Relaxed structures: I4/mmm Li2CN2(100) on P42/mnm SnO2(110)

2 cells of Li2CN2(100) on 3 of SnO2(110), with [010] along [1-11]; the film is strained by +3.8% and −1.8% in the plane and −0.8% along its normal. The learned potential PET-MAD placed the film on the substrate, for up to three pairs of terminations. DFT then relaxed up to 6 Å on each side of the interface, with the rest of the substrate held and the rest of the film rigid, and the same atoms of each slab alone.

The strained slab of I4/mmm Li2CN2(100) alone (20 C, 40 Li and 40 N atoms), relaxed in r2SCAN+rVV10:
100
Lattice="3.2048 6.7203 0 -6.4097 6.7203 0 0 0 30.24" pbc="T T F"
Li -0.188 0.784 7.082
Li 1.415 4.144 7.082
Li -3.006 5.948 7.078
N -2.86 7.947 7.063
C -4 8.406 7.058
N -5.141 8.865 7.069
Li -1.403 9.308 7.078
N -1.257 11.307 7.063
C -2.398 11.766 7.058
N -3.538 12.225 7.069
Li 0.367 2.566 8.815
Li -3.567 4.17 8.814
N 0.36 4.64 8.785
C -0.799 5.048 8.789
N -1.958 5.455 8.787
Li 1.969 5.926 8.815
Li -1.965 7.53 8.814
N 1.962 8.001 8.785
C 0.803 8.408 8.789
N -0.356 8.816 8.787
Li -0.365 0.872 10.612
Li 1.237 4.232 10.612
Li -2.841 5.867 10.611
N -2.868 7.947 10.612
C -4.006 8.41 10.613
N -5.145 8.873 10.616
Li -1.238 9.227 10.611
N -1.265 11.308 10.612
C -2.404 11.77 10.613
N -3.543 12.233 10.616
N -1.237 1.327 12.415
Li 0.381 2.535 12.417
Li -3.592 4.205 12.416
N 0.366 4.687 12.415
C -0.803 5.053 12.416
N -1.972 5.419 12.417
Li 1.983 5.895 12.417
Li -1.989 7.565 12.416
C 0.8 8.413 12.416
N -0.369 8.779 12.417
Li -0.387 0.845 14.219
Li 1.216 4.205 14.219
N -4.442 4.687 14.218
Li -2.824 5.895 14.22
N -2.839 8.047 14.218
C -4.008 8.413 14.218
N -5.177 8.779 14.219
Li -1.222 9.256 14.22
C -2.405 11.773 14.218
N -3.574 12.139 14.219
N -1.237 1.327 16.021
Li 0.381 2.535 16.022
Li -3.592 4.205 16.022
N 0.366 4.687 16.021
C -0.803 5.053 16.021
N -1.972 5.419 16.022
Li 1.983 5.895 16.022
Li -1.989 7.565 16.022
C 0.8 8.413 16.021
N -0.369 8.779 16.022
Li -0.387 0.845 17.824
Li 1.216 4.205 17.824
N -4.442 4.687 17.824
Li -2.824 5.895 17.825
N -2.839 8.047 17.824
C -4.008 8.413 17.824
N -5.177 8.779 17.825
Li -1.222 9.256 17.825
C -2.405 11.773 17.824
N -3.574 12.139 17.825
Li 0.361 2.507 19.633
Li -3.57 4.232 19.632
N 0.333 4.586 19.624
C -0.801 5.05 19.625
N -1.937 5.513 19.622
Li 1.964 5.867 19.633
Li -1.968 7.592 19.632
N 1.936 7.947 19.624
C 0.801 8.411 19.625
N -0.335 8.873 19.622
Li -0.378 0.822 21.437
Li 1.224 4.182 21.437
Li -2.827 5.913 21.436
Li -1.224 9.273 21.436
N -2.851 7.994 21.457
C -4.005 8.409 21.453
N -5.16 8.822 21.455
N -1.248 11.354 21.457
C -2.402 11.769 21.453
N -3.558 12.182 21.455
Li 0.186 2.598 23.181
Li -3.386 4.136 23.18
N 0.345 4.591 23.197
C -0.795 5.045 23.2
N -1.937 5.5 23.188
Li 1.789 5.958 23.181
Li -1.783 7.496 23.18
N 1.947 7.951 23.197
C 0.807 8.406 23.2
N -0.334 8.86 23.188
